Relaxed structures: I41md NbAs(103) on Fm-3m Mg2Si(111)

5 cells of NbAs(103) on 8 of Mg2Si(111), with [35-1] along [2-31]; the film is strained by +3.5% and −1.0% in the plane and −1.1% along its normal. The learned potential PET-MAD placed the film on the substrate, for up to three pairs of terminations. DFT then relaxed up to 6 Å on each side of the interface, with the rest of the substrate held and the rest of the film rigid, and the same atoms of each slab alone.

The interface (50 As, 112 Mg, 50 Nb and 56 Si atoms), relaxed in r2SCAN+rVV10:
268
Lattice="-2.2351 11.6139 0 -11.1754 -3.8713 0 0 0 50.4" pbc="T T F"
Mg -11.175 -1.288 6.947
Mg -6.705 -1.288 6.947
Mg -8.94 2.583 6.947
Mg -4.47 2.584 6.947
Mg -11.175 6.455 6.947
Mg -6.705 6.455 6.947
Mg -2.235 6.455 6.947
Mg -4.47 10.326 6.947
Si -8.94 0.001 7.625
Si -4.47 0.001 7.625
Si 0 0.001 7.625
Si -11.175 3.872 7.625
Si -6.705 3.872 7.625
Si -2.235 3.872 7.625
Si -8.94 7.744 7.625
Si -4.47 7.744 7.625
Mg -8.939 -2.58 8.616
Mg -11.174 1.291 8.616
Mg -6.704 1.291 8.616
Mg -2.234 1.291 8.616
Mg -8.939 5.162 8.616
Mg -4.469 5.162 8.616
Mg -6.704 9.034 8.616
Mg -2.234 9.034 8.616
Mg -8.939 0.001 10.396
Mg -4.469 0.001 10.396
Mg 0.001 0 10.396
Mg -11.174 3.872 10.396
Mg -6.704 3.872 10.396
Mg -2.234 3.872 10.396
Mg -8.939 7.743 10.396
Mg -4.469 7.743 10.396
Si -8.94 -2.58 11.328
Si -11.175 1.291 11.328
Si -6.705 1.291 11.328
Si -2.235 1.291 11.328
Si -8.94 5.162 11.328
Si -4.47 5.162 11.328
Si -6.705 9.034 11.328
Si -2.235 9.034 11.328
Mg -11.175 -1.29 12.224
Mg -6.705 -1.29 12.224
Mg -8.94 2.581 12.224
Mg -4.47 2.581 12.224
Mg -11.175 6.452 12.224
Mg -6.705 6.452 12.224
Mg -2.235 6.452 12.224
Mg -4.47 10.323 12.224
Mg -8.94 -2.581 14.049
Mg -11.175 1.29 14.049
Mg -6.705 1.29 14.049
Mg -2.235 1.29 14.049
Mg -8.94 5.162 14.049
Mg -4.47 5.162 14.049
Mg -6.705 9.033 14.049
Mg -2.235 9.033 14.049
Si -11.175 -1.29 14.962
Si -6.705 -1.29 14.962
Si -8.94 2.581 14.962
Si -4.47 2.581 14.962
Si -11.175 6.452 14.962
Si -6.705 6.452 14.962
Si -2.235 6.452 14.962
Si -4.47 10.323 14.962
Mg -8.94 0 15.874
Mg -4.47 0 15.874
Mg 0 0 15.874
Mg -11.175 3.871 15.874
Mg -6.705 3.871 15.874
Mg -2.235 3.871 15.874
Mg -8.94 7.743 15.874
Mg -4.47 7.743 15.874
Mg -11.175 -1.29 17.699
Mg -6.705 -1.29 17.699
Mg -8.94 2.581 17.699
Mg -4.47 2.581 17.699
Mg -11.175 6.452 17.699
Mg -6.705 6.452 17.699
Mg -2.235 6.452 17.699
Mg -4.47 10.323 17.699
Si -8.94 0 18.612
Si -4.47 0 18.612
Si 0 0 18.612
Si -11.175 3.871 18.612
Si -6.705 3.871 18.612
Si -2.235 3.871 18.612
Si -8.94 7.743 18.612
Si -4.47 7.743 18.612
Mg -8.94 -2.581 19.524
Mg -11.175 1.29 19.524
Mg -6.705 1.29 19.524
Mg -2.235 1.29 19.524
Mg -8.94 5.162 19.524
Mg -4.47 5.162 19.524
Mg -6.705 9.033 19.524
Mg -2.235 9.033 19.524
Mg -8.94 0 21.349
Mg -4.47 0 21.349
Mg 0 0 21.349
Mg -11.175 3.871 21.349
Mg -6.705 3.871 21.349
Mg -2.235 3.871 21.349
Mg -8.94 7.743 21.349
Mg -4.47 7.743 21.349
Si -8.94 -2.581 22.262
Si -11.175 1.29 22.262
Si -6.705 1.29 22.262
Si -2.235 1.29 22.262
Si -8.94 5.162 22.262
Si -4.47 5.162 22.262
Si -6.705 9.033 22.262
Si -2.235 9.033 22.262
Mg -11.175 -1.29 23.174
Mg -6.705 -1.29 23.174
Mg -8.94 2.581 23.174
Mg -4.47 2.581 23.174
Mg -11.175 6.452 23.174
Mg -6.705 6.452 23.174
Mg -2.235 6.452 23.174
Mg -4.47 10.323 23.174
Mg -8.94 -2.581 24.999
Mg -11.175 1.29 24.999
Mg -6.705 1.29 24.999
Mg -2.235 1.29 24.999
Mg -8.94 5.162 24.999
Mg -4.47 5.162 24.999
Mg -6.705 9.033 24.999
Mg -2.235 9.033 24.999
Si -6.728 -1.277 25.831
Si -11.16 -1.298 25.926
Si -8.927 2.571 25.928
Si -4.495 2.582 25.868
Si -11.19 6.472 25.867
Si -2.266 6.47 25.922
Si -6.668 6.428 26.011
Si -4.432 10.302 26.009
Mg -4.485 7.751 26.72
Mg -8.965 0.013 26.847
Mg -4.455 -0.035 26.756
Mg -11.159 3.885 26.757
Mg -2.239 3.85 26.754
Mg -8.905 7.746 26.753
Mg -0.01 0.024 26.93
Mg -6.731 3.864 26.932
Mg -6.771 -1.256 28.474
Mg -4.551 2.508 28.56
Mg -11.159 6.556 28.557
Mg -11.082 -1.288 28.736
Mg -8.899 2.494 28.742
Mg -2.252 6.463 28.675
Mg -6.592 6.437 29.039
Mg -4.398 10.229 29.046
Si -4.45 -0.024 29.37
Si -11.191 3.868 29.363
Si -2.239 3.884 29.358
Si -8.913 7.735 29.367
Si -11.046 -3.78 29.809
Si -8.891 -0.035 29.76
Si -6.72 3.707 29.815
Mg -2.355 1.438 30.371
Mg -9.129 5.194 30.361
Mg -11.272 1.341 30.477
Mg -7.318 9.383 30.56
Mg -4.362 4.674 30.696
Mg -12.922 5.323 30.717
Mg -8.577 -2.61 30.769
Mg -6.507 0.979 30.765
Si -4.322 7.651 30.762
As -11.333 -0.794 32.316
As -9.462 2.44 32.318
As -1.912 -0.108 32.404
As -7.584 5.551 32.407
As -5.899 8.548 32.443
Nb -8.866 -0.061 32.739
As -6.576 -1.384 32.806
As -4.739 1.718 32.841
As -10.581 7.087 32.839
Nb -10.655 -3.239 32.86
Nb -7.009 3.075 32.865
As -12.301 3.986 32.924
As -2.915 4.757 32.923
Nb -5.171 6.165 33.071
Nb -3.472 9.111 33.071
Nb -4.1 -0.74 33.624
Nb -11.615 1.525 33.602
Nb -2.275 2.265 33.617
Nb -9.822 4.68 33.617
Nb -8.133 7.763 33.623
As -9.348 -1.848 34.725
As -7.56 1.247 34.727
As -5.746 4.322 34.826
As -2.162 10.53 34.825
As -3.941 7.417 34.932
Nb -6.868 -1.216 35.433
As -2.813 0.558 35.495
Nb -5.08 1.865 35.454
As -10.383 2.888 35.475
As -1.004 3.647 35.475
Nb -12.638 4.2 35.491
Nb -3.267 4.944 35.49
As -8.612 6 35.495
Nb -10.877 7.309 35.454
As -6.839 9.09 35.481
Nb -9.682 0.409 36.094
Nb -0.299 1.188 36.105
Nb -7.9 3.507 36.105
Nb -6.126 6.61 36.128
Nb -4.333 9.714 36.128
As -5.578 0.103 37.386
As -3.79 3.2 37.386
As -11.389 5.523 37.386
As -2.002 6.297 37.386
As -9.601 8.62 37.386
As -10.224 -1.342 38.019
As -8.436 1.755 38.019
As -6.648 4.852 38.019
As -4.86 7.949 38.019
As -3.072 11.046 38.019
Nb -3.101 0.738 38.052
Nb -10.7 3.061 38.052
Nb -1.312 3.835 38.052
Nb -8.912 6.158 38.052
Nb -7.124 9.255 38.052
Nb -7.732 -0.717 38.669
Nb -5.944 2.38 38.669
Nb -4.156 5.477 38.669
Nb -11.755 7.8 38.669
Nb -2.368 8.574 38.669
As -3.652 -1.01 39.959
As -11.251 1.313 39.959
As -1.864 2.087 39.959
As -9.463 4.41 39.959
As -7.675 7.507 39.959
As -8.233 -2.496 40.531
As -6.445 0.601 40.531
As -4.657 3.698 40.531
As -12.256 6.021 40.531
As -2.869 6.795 40.531
Nb -10.545 -1.159 40.635
Nb -1.158 -0.385 40.635
Nb -8.757 1.938 40.635
Nb -6.969 5.035 40.635
Nb -5.181 8.132 40.635
Nb -5.74 -1.867 41.373
Nb -3.952 1.23 41.373
Nb -11.551 3.552 41.373
Nb -2.164 4.327 41.373
Nb -9.763 6.649 41.373
As -10.933 -2.999 42.568
As -9.145 0.098 42.568
As -7.357 3.195 42.568
As -5.569 6.292 42.568
As -3.781 9.389 42.568
Nb -8.537 -2.32 42.973
Nb -6.749 0.777 42.973
Nb -4.961 3.874 42.973
Nb -12.56 6.197 42.973
Nb -3.172 6.971 42.973
Nb -11.513 -0.599 43.246
Nb -2.126 0.175 43.246
Nb -9.725 2.498 43.246
Nb -7.937 5.595 43.246
Nb -6.149 8.692 43.246
As -4.64 -0.438 43.519
As -12.239 1.885 43.519
As -2.852 2.659 43.519
As -10.451 4.982 43.519
As -8.663 8.079 43.519

The strained slab of I41md NbAs(103) alone (50 As and 50 Nb atoms), relaxed in r2SCAN+rVV10:
100
Lattice="-2.2351 11.6139 0 -11.1754 -3.8713 0 0 0 25.6" pbc="T T F"
As -11.176 -0.799 7.158
As -1.789 -0.025 7.158
As -9.388 2.298 7.158
As -7.6 5.395 7.158
As -5.812 8.492 7.158
As -6.571 -1.394 7.724
As -4.783 1.703 7.724
As -12.382 4.026 7.724
As -2.995 4.801 7.724
As -10.594 7.123 7.724
Nb -10.618 -3.186 7.981
Nb -8.83 -0.089 7.981
Nb -7.042 3.008 7.981
Nb -5.254 6.105 7.981
Nb -3.466 9.202 7.981
Nb -4.064 -0.776 8.41
Nb -11.663 1.546 8.41
Nb -2.276 2.321 8.41
Nb -9.875 4.643 8.41
Nb -8.087 7.74 8.41
As -9.303 -1.881 9.781
As -7.515 1.216 9.781
As -5.727 4.313 9.781
As -3.939 7.41 9.781
As -2.151 10.507 9.781
As -2.791 0.553 10.316
As -10.39 2.876 10.316
As -1.003 3.65 10.316
As -8.602 5.973 10.316
As -6.814 9.07 10.316
Nb -6.826 -1.247 10.357
Nb -5.038 1.85 10.357
Nb -12.637 4.173 10.357
Nb -3.25 4.947 10.357
Nb -10.849 7.27 10.357
Nb -9.692 0.409 10.994
Nb -0.305 1.183 10.994
Nb -7.904 3.506 10.994
Nb -6.116 6.603 10.994
Nb -4.328 9.7 10.994
As -5.567 0.091 12.261
As -3.779 3.188 12.261
As -11.378 5.51 12.261
As -1.991 6.285 12.261
As -9.59 8.607 12.261
As -10.213 -1.354 12.893
Nb -3.09 0.725 12.926
As -8.425 1.743 12.893
Nb -10.689 3.048 12.926
Nb -1.302 3.822 12.926
As -6.637 4.84 12.893
Nb -8.901 6.145 12.926
As -4.849 7.937 12.893
Nb -7.113 9.242 12.926
As -3.061 11.034 12.893
Nb -7.721 -0.73 13.544
Nb -5.933 2.367 13.544
Nb -4.145 5.465 13.544
Nb -11.744 7.787 13.544
Nb -2.357 8.562 13.544
As -3.641 -1.023 14.833
As -11.24 1.3 14.833
As -1.853 2.074 14.833
As -9.452 4.397 14.833
As -7.664 7.494 14.833
As -8.222 -2.509 15.405
As -6.434 0.589 15.405
As -4.646 3.685 15.405
As -12.245 6.008 15.405
As -2.858 6.783 15.405
Nb -10.534 -1.171 15.509
Nb -1.147 -0.397 15.509
Nb -8.746 1.926 15.509
Nb -6.958 5.023 15.509
Nb -5.17 8.12 15.509
Nb -5.729 -1.88 16.247
Nb -3.941 1.217 16.247
Nb -11.54 3.54 16.247
Nb -2.153 4.314 16.247
Nb -9.752 6.637 16.247
As -10.922 -3.012 17.442
As -9.134 0.085 17.442
As -7.346 3.182 17.442
As -5.558 6.279 17.442
As -3.77 9.376 17.442
Nb -8.526 -2.332 17.847
Nb -6.738 0.765 17.847
Nb -4.95 3.862 17.847
Nb -12.549 6.185 17.847
Nb -3.162 6.959 17.847
Nb -11.503 -0.612 18.12
Nb -2.115 0.162 18.12
Nb -9.715 2.485 18.12
Nb -7.926 5.582 18.12
Nb -6.138 8.679 18.12
As -4.629 -0.451 18.393
As -12.228 1.872 18.393
As -2.841 2.646 18.393
As -10.44 4.969 18.393
As -8.652 8.066 18.393
